Relaxed crystal structures

SmNiP (P63/mmc), relaxed in r2SCAN:
{"group": "P6_3/mmc", "cell": {"a": 3.916, "c": 15.953}, "sites": [["Sm", "2a", 0, 0, 0], ["Sm", "2b", 0, 0, 0.25], ["Ni", "4f", "1/3", "2/3", 0.126], ["P", "4f", "1/3", "2/3", 0.6243]]}

SmNiC2 (Amm2), relaxed in r2SCAN:
{"group": "Amm2", "cell": {"a": 3.752, "b": 4.498, "c": 6.043}, "sites": [["Sm", "2a", 0, 0, 0], ["Ni", "2b", 0.5, 0, 0.6107], ["C", "4e", 0.5, 0.1514, 0.3012]]}

SmNi2B2C (I4/mmm), relaxed in r2SCAN:
{"group": "I4/mmm", "cell": {"a": 3.611, "c": 10.16}, "sites": [["Sm", "2a", 0, 0, 0], ["Ni", "4d", 0, 0.5, 0.25], ["B", "4e", 0, 0, 0.3529], ["C", "2b", 0, 0, 0.5]]}

SmNiB4 (Pbam), relaxed in r2SCAN:
{"group": "Pbam", "cell": {"a": 5.964, "b": 11.572, "c": 3.483}, "sites": [["Sm", "4g", 0.1265, 0.1504, 0], ["Ni", "4g", 0.1323, 0.4125, 0], ["B", "4h", 0.2803, 0.3167, 0.5], ["B", "4h", 0.3589, 0.4662, 0.5], ["B", "4h", 0.3883, 0.0459, 0.5], ["B", "4h", 0.479, 0.1887, 0.5]]}

SmNiB4 (I4/mmm), relaxed in r2SCAN:
{"group": "I4/mmm", "cell": {"a": 7.594, "c": 8.578}, "sites": [["Sm", "4d", 0, 0.5, 0.25], ["Sm", "4e", 0, 0, 0.295], ["Ni", "8i", 0.227, 0, 0], ["B", "16l", 0.2233, 0.3876, 0], ["B", "16m", 0.2338, 0.2338, 0.1518]]}

SmNiH4 (Cmcm), relaxed in r2SCAN:
{"group": "Cmcm", "cell": {"a": 3.713, "b": 11.64, "c": 4.765}, "sites": [["Sm", "4c", 0, 0.1327, 0.25], ["Ni", "4c", 0, 0.4065, 0.25], ["H", "4c", 0, 0.9156, 0.25], ["H", "8f", 0, 0.3097, 0.493], ["H", "4b", 0, 0.5, 0]]}

SmNiH3 (Cmcm), relaxed in r2SCAN:
{"group": "Cmcm", "cell": {"a": 3.783, "b": 11.356, "c": 4.617}, "sites": [["Sm", "4c", 0, 0.1333, 0.25], ["Ni", "4c", 0, 0.421, 0.25], ["H", "4c", 0, 0.9265, 0.25], ["H", "8f", 0, 0.3187, 0.4916]]}

SmNiBN (P4/nmm), relaxed in r2SCAN:
{"group": "P4/nmm", "origin": 2, "cell": {"a": 3.558, "c": 7.561}, "sites": [["Sm", "2c", 0.25, 0.25, 0.6707], ["Ni", "2a", 0.75, 0.25, 0], ["B", "2c", 0.25, 0.25, 0.1558], ["N", "2c", 0.25, 0.25, 0.3484]]}

SmNiBC (P4/nmm), relaxed in r2SCAN:
{"group": "P4/nmm", "origin": 2, "cell": {"a": 3.666, "c": 7.53}, "sites": [["Sm", "2c", 0.25, 0.25, 0.6707], ["Ni", "2a", 0.75, 0.25, 0], ["B", "2c", 0.25, 0.25, 0.1386], ["C", "2c", 0.25, 0.25, 0.3368]]}

SmNiB3C (I-42m), relaxed in r2SCAN:
{"group": "I-42m", "cell": {"a": 7.614, "c": 8.21}, "sites": [["Sm", "4d", 0, 0.5, 0.25], ["Sm", "4e", 0, 0, 0.2956], ["Ni", "8f", 0.2267, 0, 0], ["B", "16j", 0.2231, 0.3873, -0.0012], ["B", "8i", 0.2316, 0.2316, 0.8397], ["C", "8i", 0.2424, 0.2424, 0.15]]}

Sm3Ni2B2N3 (I4/mmm), relaxed in r2SCAN:
{"group": "I4/mmm", "cell": {"a": 3.553, "c": 20.276}, "sites": [["Sm", "2a", 0, 0, 0], ["Sm", "4e", 0, 0, 0.3744], ["Ni", "4d", 0, 0.5, 0.25], ["B", "4e", 0, 0, 0.1916], ["N", "4e", 0, 0, 0.1199], ["N", "2b", 0, 0, 0.5]]}

SmNiB4 (Cmmm), relaxed in r2SCAN:
{"group": "Cmmm", "cell": {"a": 7.61, "b": 8.574, "c": 7.659}, "sites": [["Sm", "4i", 0, 0.2747, 0], ["Sm", "4j", 0, 0.2715, 0.5], ["Ni", "4g", 0.224, 0, 0], ["Ni", "4k", 0, 0, 0.2364], ["B", "8o", 0.2251, 0, 0.3906], ["B", "8o", 0.3868, 0, 0.2263], ["B", "16r", 0.2336, 0.1505, 0.2346]]}

SmNiB4 (Cmmm), relaxed in r2SCAN:
{"group": "Cmmm", "cell": {"a": 7.345, "b": 9.404, "c": 3.482}, "sites": [["Sm", "4i", 0, 0.3003, 0], ["Ni", "4g", 0.1756, 0, 0], ["B", "4h", 0.3692, 0, 0.5], ["B", "4j", 0, 0.0904, 0.5], ["B", "8q", 0.2219, 0.153, 0.5]]}
